Relaxed structures: RbAgC2

In RbAgC2, one Rb atom in 8 was replaced by Sr or Cs. All runs used one cell of 32 atoms, in which the atoms and the lattice relaxed.

RbAgC2 (P4/mmm), relaxed in r2SCAN+D4 (our DFT code):
{"group": "P4/mmm", "cell": {"a": 4.463, "c": 5.288}, "sites": [["Ag", "1d", 0.5, 0.5, 0.5], ["C", "2h", 0.5, 0.5, 0.1172], ["Rb", "1a", 0, 0, 0]]}

Sr substituting for Rb in RbAgC2 (P4/mmm), 1 in 8, relaxed in r2SCAN (our DFT code):
{"group": "I4/mmm", "cell": {"a": 12.471, "c": 10.561}, "sites": [["Ag", "16n", 0, 0.2362, 0.2502], ["C", "16n", 0, 0.2271, 0.0589], ["C", "16n", 0, 0.249, 0.4412], ["Rb", "2b", 0, 0, 0.5], ["Rb", "4c", 0, 0.5, 0], ["Rb", "8h", 0.2489, 0.2489, 0.5], ["Sr", "2a", 0, 0, 0]]}

Sr substituting for Rb in RbAgC2 (P4/mmm), 1 in 8, relaxed in PBEsol (Quantum ESPRESSO):
{"group": "I4/mmm", "cell": {"a": 12.338, "c": 10.501}, "sites": [["Ag", "16n", 0, 0.2356, 0.2502], ["C", "16n", 0, 0.227, 0.0597], ["C", "16n", 0, 0.2486, 0.4404], ["Rb", "2b", 0, 0, 0.5], ["Rb", "4c", 0, 0.5, 0], ["Rb", "8h", 0.2489, 0.2489, 0.5], ["Sr", "2a", 0, 0, 0]]}

Sr substituting for Rb in RbAgC2 (P4/mmm), 1 in 8, relaxed in r2SCAN+D4 (our DFT code):
{"group": "I4/mmm", "cell": {"a": 12.381, "c": 10.549}, "sites": [["Ag", "16n", 0, 0.2366, 0.2502], ["C", "16n", 0, 0.2278, 0.059], ["C", "16n", 0, 0.2491, 0.4411], ["Rb", "2b", 0, 0, 0.5], ["Rb", "4c", 0, 0.5, 0], ["Rb", "8h", 0.2489, 0.2489, 0.5], ["Sr", "2a", 0, 0, 0]]}

Cs substituting for Rb in RbAgC2 (P4/mmm), 1 in 8, relaxed in r2SCAN (our DFT code):
{"group": "I4/mmm", "cell": {"a": 12.836, "c": 10.585}, "sites": [["Ag", "16n", 0, 0.254, 0.25], ["C", "16n", 0, 0.2501, 0.4414], ["C", "16n", 0, 0.2571, 0.0586], ["Cs", "2a", 0, 0, 0], ["Rb", "2b", 0, 0, 0.5], ["Rb", "4c", 0, 0.5, 0], ["Rb", "8h", 0.2493, 0.2493, 0.5]]}

Cs substituting for Rb in RbAgC2 (P4/mmm), 1 in 8, relaxed in PBEsol (Quantum ESPRESSO):
{"group": "I4/mmm", "cell": {"a": 12.71, "c": 10.527}, "sites": [["Ag", "16n", 0, 0.2536, 0.25], ["C", "16n", 0, 0.2502, 0.4406], ["C", "16n", 0, 0.2565, 0.0594], ["Cs", "2a", 0, 0, 0], ["Rb", "2b", 0, 0, 0.5], ["Rb", "4c", 0, 0.5, 0], ["Rb", "8h", 0.2494, 0.2494, 0.5]]}

Cs substituting for Rb in RbAgC2 (P4/mmm), 1 in 8, relaxed in r2SCAN+D4 (our DFT code):
{"group": "I4/mmm", "cell": {"a": 12.74, "c": 10.573}, "sites": [["Ag", "16n", 0, 0.2541, 0.25], ["C", "16n", 0, 0.2502, 0.4414], ["C", "16n", 0, 0.2572, 0.0586], ["Cs", "2a", 0, 0, 0], ["Rb", "2b", 0, 0, 0.5], ["Rb", "4c", 0, 0.5, 0], ["Rb", "8h", 0.2495, 0.2495, 0.5]]}
